Relaxed structures from a DFT study of CH2NH2 adsorbed on Al-terminated θ-CuAl2(001)

They can include metastable forms and reference structures, such as a clean host or a free molecule. Learned potentials proposed many of the starting structures, and made any amorphous part.

A slab (Al64CCu24H4N), relaxed in rev-vdW-DF2 with the first 48 atoms held:
94
Lattice="12.0884 0 0 0 12.0884 0 0 0 22.5" pbc="T T F"
Al 3.979 0.957 6
Al 10.023 0.957 6
Al 0.957 2.065 6
Al 7.001 2.065 6
Al 5.088 3.979 6
Al 11.132 3.979 6
Al 2.065 5.088 6
Al 8.11 5.088 6
Al 3.979 7.001 6
Al 10.023 7.001 6
Al 0.957 8.11 6
Al 7.001 8.11 6
Al 5.088 10.023 6
Al 11.132 10.023 6
Al 2.065 11.132 6
Al 8.11 11.132 6
Cu 0 0 7.218
Cu 6.044 0 7.218
Cu 3.022 3.022 7.218
Cu 9.066 3.022 7.218
Cu 0 6.044 7.218
Cu 6.044 6.044 7.218
Cu 3.022 9.066 7.218
Cu 9.066 9.066 7.218
Al 2.065 0.957 8.435
Al 8.11 0.957 8.435
Al 5.088 2.065 8.435
Al 11.132 2.065 8.435
Al 0.957 3.979 8.435
Al 7.001 3.979 8.435
Al 3.979 5.088 8.435
Al 10.023 5.088 8.435
Al 2.065 7.001 8.435
Al 8.11 7.001 8.435
Al 5.088 8.11 8.435
Al 11.132 8.11 8.435
Al 0.957 10.023 8.435
Al 7.001 10.023 8.435
Al 3.979 11.132 8.435
Al 10.023 11.132 8.435
Cu 0 0 9.653
Cu 6.044 0 9.653
Cu 3.022 3.022 9.653
Cu 9.066 3.022 9.653
Cu 0 6.044 9.653
Cu 6.044 6.044 9.653
Cu 3.022 9.066 9.653
Cu 9.066 9.066 9.653
Al 3.95 0.934 10.769
Al 10.012 0.94 10.799
Al 0.953 2.068 10.846
Al 6.969 2.076 10.811
Al 5.068 3.961 10.834
Al 11.139 3.977 10.808
Al 2.061 5.105 10.825
Al 8.116 5.107 10.823
Al 3.955 7.003 10.819
Al 0.955 8.135 10.785
Al 6.993 8.117 10.812
Al 5.094 10.015 10.812
Al 11.163 10.024 10.792
Al 8.133 11.131 10.812
Al 10.03 7.009 10.855
Al 2.038 11.134 10.901
Cu 0.022 0.027 12.112
Cu 9.016 3.035 12.113
Cu 6.027 6.03 12.131
Cu 12.08 6.089 12.138
Cu 9.102 9.06 12.13
Cu 6.091 12.077 12.101
Cu 2.979 3.028 12.153
Cu 3.001 9.119 12.151
Al 11.354 8.334 13.047
Al 3.971 11.264 13.016
Al 8.183 0.9 13.079
Al 11.082 2.111 13.076
Al 6.858 3.863 13.072
Al 0.869 3.966 13.097
Al 9.985 5.113 13.111
Al 3.891 5.171 13.09
Al 8.129 6.968 13.11
Al 2.051 7.061 13.139
Al 5.105 8.137 13.103
Al 6.987 9.966 13.09
Al 10.06 11.139 13.116
Al 5.001 1.969 13.162
Al 2.056 1.006 13.273
Al 1.089 10.253 13.496
N 1.464 0.585 15.185
H 0.511 0.962 15.279
C 1.418 11.162 15.32
H 2.382 10.841 15.74
H 2.02 1.015 15.935
H 0.634 10.896 16.048

A slab (Al64CCu24H4N), relaxed in rev-vdW-DF2 with the first 48 atoms held:
94
Lattice="12.0884 0 0 0 12.0884 0 0 0 22.5" pbc="T T F"
Al 3.979 0.957 6
Al 10.023 0.957 6
Al 0.957 2.065 6
Al 7.001 2.065 6
Al 5.088 3.979 6
Al 11.132 3.979 6
Al 2.065 5.088 6
Al 8.11 5.088 6
Al 3.979 7.001 6
Al 10.023 7.001 6
Al 0.957 8.11 6
Al 7.001 8.11 6
Al 5.088 10.023 6
Al 11.132 10.023 6
Al 2.065 11.132 6
Al 8.11 11.132 6
Cu 0 0 7.218
Cu 6.044 0 7.218
Cu 3.022 3.022 7.218
Cu 9.066 3.022 7.218
Cu 0 6.044 7.218
Cu 6.044 6.044 7.218
Cu 3.022 9.066 7.218
Cu 9.066 9.066 7.218
Al 2.065 0.957 8.435
Al 8.11 0.957 8.435
Al 5.088 2.065 8.435
Al 11.132 2.065 8.435
Al 0.957 3.979 8.435
Al 7.001 3.979 8.435
Al 3.979 5.088 8.435
Al 10.023 5.088 8.435
Al 2.065 7.001 8.435
Al 8.11 7.001 8.435
Al 5.088 8.11 8.435
Al 11.132 8.11 8.435
Al 0.957 10.023 8.435
Al 7.001 10.023 8.435
Al 3.979 11.132 8.435
Al 10.023 11.132 8.435
Cu 0 0 9.653
Cu 6.044 0 9.653
Cu 3.022 3.022 9.653
Cu 9.066 3.022 9.653
Cu 0 6.044 9.653
Cu 6.044 6.044 9.653
Cu 3.022 9.066 9.653
Cu 9.066 9.066 9.653
Al 3.957 0.951 10.793
Al 10.024 0.956 10.826
Al 6.981 2.06 10.812
Al 5.104 3.956 10.792
Al 11.154 3.97 10.769
Al 8.136 5.098 10.816
Al 3.959 6.991 10.804
Al 10.039 6.983 10.834
Al 0.961 8.122 10.828
Al 6.994 8.125 10.822
Al 5.084 10.023 10.847
Al 11.156 10.025 10.816
Al 8.123 11.143 10.813
Al 2.068 11.158 10.8
Al 0.97 2.093 10.874
Al 2.055 5.077 10.859
Cu 3.014 3.048 12.095
Cu 9.016 3.018 12.105
Cu 6.086 6.05 12.114
Cu 3.024 9.104 12.14
Cu 9.082 9.056 12.127
Cu 6.022 12.075 12.125
Cu 0.027 0.069 12.159
Cu 0.037 6.038 12.161
Al 11.175 2.265 12.99
Al 8.13 0.9 13.093
Al 5.039 2.045 13.13
Al 6.91 3.905 13.076
Al 4.012 5.133 13.06
Al 8.228 6.904 13.078
Al 2.144 6.986 13.101
Al 5.116 8.126 13.111
Al 11.205 8.182 13.093
Al 6.975 9.979 13.102
Al 0.954 10.072 13.129
Al 10.011 11.159 13.105
Al 3.808 11.311 13.065
Al 10.083 5.02 13.151
Al 2.013 1.154 13.361
Al 1.08 4.117 13.4
N 1.587 1.945 15.226
C 1.622 3.462 15.271
H 0.63 1.633 15.435
H 2.666 3.747 15.474
H 2.191 1.54 15.954
H 1 3.817 16.108

A slab (Al64CCu24H4N), relaxed in rev-vdW-DF2 with the first 48 atoms held:
94
Lattice="12.0884 0 0 0 12.0884 0 0 0 22.5" pbc="T T F"
Al 3.979 0.957 6
Al 10.023 0.957 6
Al 0.957 2.065 6
Al 7.001 2.065 6
Al 5.088 3.979 6
Al 11.132 3.979 6
Al 2.065 5.088 6
Al 8.11 5.088 6
Al 3.979 7.001 6
Al 10.023 7.001 6
Al 0.957 8.11 6
Al 7.001 8.11 6
Al 5.088 10.023 6
Al 11.132 10.023 6
Al 2.065 11.132 6
Al 8.11 11.132 6
Cu 0 0 7.218
Cu 6.044 0 7.218
Cu 3.022 3.022 7.218
Cu 9.066 3.022 7.218
Cu 0 6.044 7.218
Cu 6.044 6.044 7.218
Cu 3.022 9.066 7.218
Cu 9.066 9.066 7.218
Al 2.065 0.957 8.435
Al 8.11 0.957 8.435
Al 5.088 2.065 8.435
Al 11.132 2.065 8.435
Al 0.957 3.979 8.435
Al 7.001 3.979 8.435
Al 3.979 5.088 8.435
Al 10.023 5.088 8.435
Al 2.065 7.001 8.435
Al 8.11 7.001 8.435
Al 5.088 8.11 8.435
Al 11.132 8.11 8.435
Al 0.957 10.023 8.435
Al 7.001 10.023 8.435
Al 3.979 11.132 8.435
Al 10.023 11.132 8.435
Cu 0 0 9.653
Cu 6.044 0 9.653
Cu 3.022 3.022 9.653
Cu 9.066 3.022 9.653
Cu 0 6.044 9.653
Cu 6.044 6.044 9.653
Cu 3.022 9.066 9.653
Cu 9.066 9.066 9.653
Al 11.16 9.992 10.743
Al 3.974 0.94 10.812
Al 0.962 2.087 10.818
Al 7.012 2.054 10.797
Al 5.122 3.944 10.82
Al 11.155 3.983 10.809
Al 2.08 5.1 10.807
Al 8.127 5.091 10.811
Al 3.966 6.985 10.804
Al 10.006 6.989 10.81
Al 0.948 8.117 10.825
Al 6.98 8.103 10.818
Al 5.084 10 10.812
Al 2.077 11.149 10.814
Al 9.998 0.938 10.897
Al 8.131 11.154 10.903
Cu 0.007 0.041 12.135
Cu 3.055 3.022 12.12
Cu 9.097 3.021 12.114
Cu 6.051 6.01 12.12
Cu -0.001 6.069 12.122
Cu 2.995 9.065 12.12
Cu 9.028 9.062 12.126
Cu 6.044 12.054 12.124
Al 11.279 2.224 13.044
Al 6.825 9.866 13.044
Al 2.123 0.942 13.109
Al 5.125 2.065 13.1
Al 7.002 3.934 13.098
Al 3.955 5.114 13.095
Al 10.013 5.116 13.111
Al 8.135 6.946 13.107
Al 2.098 6.967 13.101
Al 11.138 8.148 13.088
Al 0.922 10.016 13.094
Al 10.198 10.975 13.098
Al 3.938 11.144 13.109
Al 7.936 1.119 13.211
Al 1.037 4.054 13.158
Al 4.998 8.012 13.163
C 8.719 0.558 15.016
N 9.502 11.347 14.958
H 8.859 10.561 15.132
H 9.432 1.347 15.305
H 10.216 11.305 15.697
H 7.96 0.488 15.811
